Relaxed structures: GaAs/Zn0.5625Mg0.4375Se on Ge(110)

Each layer is strained to the substrate's lattice, and an alloy is one quasirandom cell.

A superlattice of the two layers (As32Ga32Mg14Se32Zn18), relaxed in r2SCAN:
128
Lattice="7.9903 0 0 0 11.3 0 0 0 32.616" pbc="T T T"
As 1.997 4.291 1.012
As 5.992 4.31 1.008
As 1.99 9.909 0.974
As 5.992 9.929 1.015
Ga 0.008 5.664 1.102
Ga 3.986 5.667 1.132
Ga 3.992 11.286 1.105
Ga 7.986 11.288 1.091
As 0.002 1.519 2.997
As 3.989 1.515 3.01
Ga 1.996 2.934 3.023
Ga 5.991 2.933 3.01
As 3.995 7.175 3.037
As 7.987 7.175 3.016
Ga 1.996 8.576 3.015
Ga 5.991 8.587 3.036
Ga 3.994 0.099 5.013
Ga 7.989 0.1 5.001
As 1.996 4.33 5.031
As 5.991 4.325 5.023
Ga 3.994 5.742 5.02
Ga 7.988 5.741 5.009
As 1.996 9.987 5.014
As 5.992 9.988 5.035
As 0 1.508 7.007
As 3.994 1.509 7.015
Ga 1.996 2.921 7.028
Ga 5.993 2.92 7.021
As 3.994 7.162 7.01
As 7.989 7.158 7.01
Ga 1.995 8.573 7.014
Ga 5.993 8.573 7.026
Ga 0 0.097 9.008
Ga 3.994 0.094 9.014
As 1.997 4.335 9.025
As 5.992 4.337 9.014
Ga 0 5.748 9.012
Ga 3.994 5.748 9.003
As 1.996 9.981 9.018
As 5.993 9.983 9.026
As -0.001 1.514 11.005
As 3.995 1.508 11.013
Ga 1.998 2.923 11.025
Ga 5.992 2.924 11.01
As 0 7.15 11.02
As 3.994 7.153 10.998
Ga 1.997 8.566 11.017
Ga 5.993 8.566 11.022
Ga 3.996 0.103 13.016
Ga 7.989 0.106 13.002
As 2 4.334 13.032
As 5.99 4.335 13.013
Ga 0 5.748 13.03
Ga 3.995 5.761 13.005
As 1.993 10 13.007
As 5.998 9.995 13.011
Ga 1.989 2.814 14.945
Ga 6 2.819 14.923
Ga 1.998 8.508 14.93
Ga 5.995 8.503 14.935
As 7.989 1.432 15.043
As 0.006 7.123 15.049
As 3.993 7.147 14.995
As 3.996 1.446 15.05
Se 6.057 4.185 16.986
Mg 3.981 5.636 17.037
Zn 0.018 5.681 16.984
Se 1.995 9.832 17.048
Se 5.997 9.853 17.033
Zn 0.013 11.294 16.988
Zn 3.984 11.297 16.983
Se 1.932 4.134 17.056
Zn 6.031 8.428 19.038
Se 0.054 1.226 19.12
Se 3.951 1.32 19.052
Zn 1.964 2.716 19.061
Mg 6.034 2.745 19.077
Se 0.001 6.966 19.094
Se 3.998 7.089 19.097
Zn 1.962 8.423 19.082
Se 1.954 4.113 21.079
Zn 0.027 5.61 21.146
Se 6.044 9.773 21.072
Se 6.038 4.187 21.157
Mg 3.972 5.637 21.156
Se 1.947 9.706 21.171
Zn 0.026 11.177 21.155
Mg 3.974 11.209 21.154
Se 7.987 1.166 23.246
Mg 1.961 2.738 23.234
Mg 6.023 2.743 23.244
Se 0.06 6.905 23.249
Mg 6.04 8.444 23.233
Se 3.993 1.25 23.305
Se 3.956 7.027 23.256
Zn 1.968 8.411 23.255
Se 6.042 4.201 25.307
Zn 0.025 5.612 25.339
Se 1.989 9.759 25.317
Zn 0.023 11.194 25.345
Zn 3.97 11.195 25.342
Se 1.945 4.127 25.364
Mg 3.971 5.636 25.356
Se 5.997 9.825 25.373
Se 3.944 1.312 27.337
Se 0.054 1.227 27.404
Zn 1.966 2.724 27.357
Mg 6.026 2.752 27.368
Se 0.001 6.974 27.382
Se 3.996 7.083 27.423
Zn 1.966 8.423 27.38
Zn 6.025 8.425 27.367
Se 1.953 4.112 29.367
Se 6.033 4.189 29.448
Zn 0.027 5.598 29.432
Se 6.04 9.764 29.392
Zn 0.03 11.156 29.444
Mg 3.965 11.192 29.439
Mg 3.964 5.632 29.491
Se 1.948 9.683 29.478
Se 7.988 1.208 31.521
Mg 1.97 2.796 31.544
Se 0.066 6.915 31.538
Se 3.993 1.273 31.585
Mg 6.014 2.798 31.563
Se 3.935 6.992 31.642
Mg 6.021 8.436 31.554
Zn 1.969 8.473 31.64
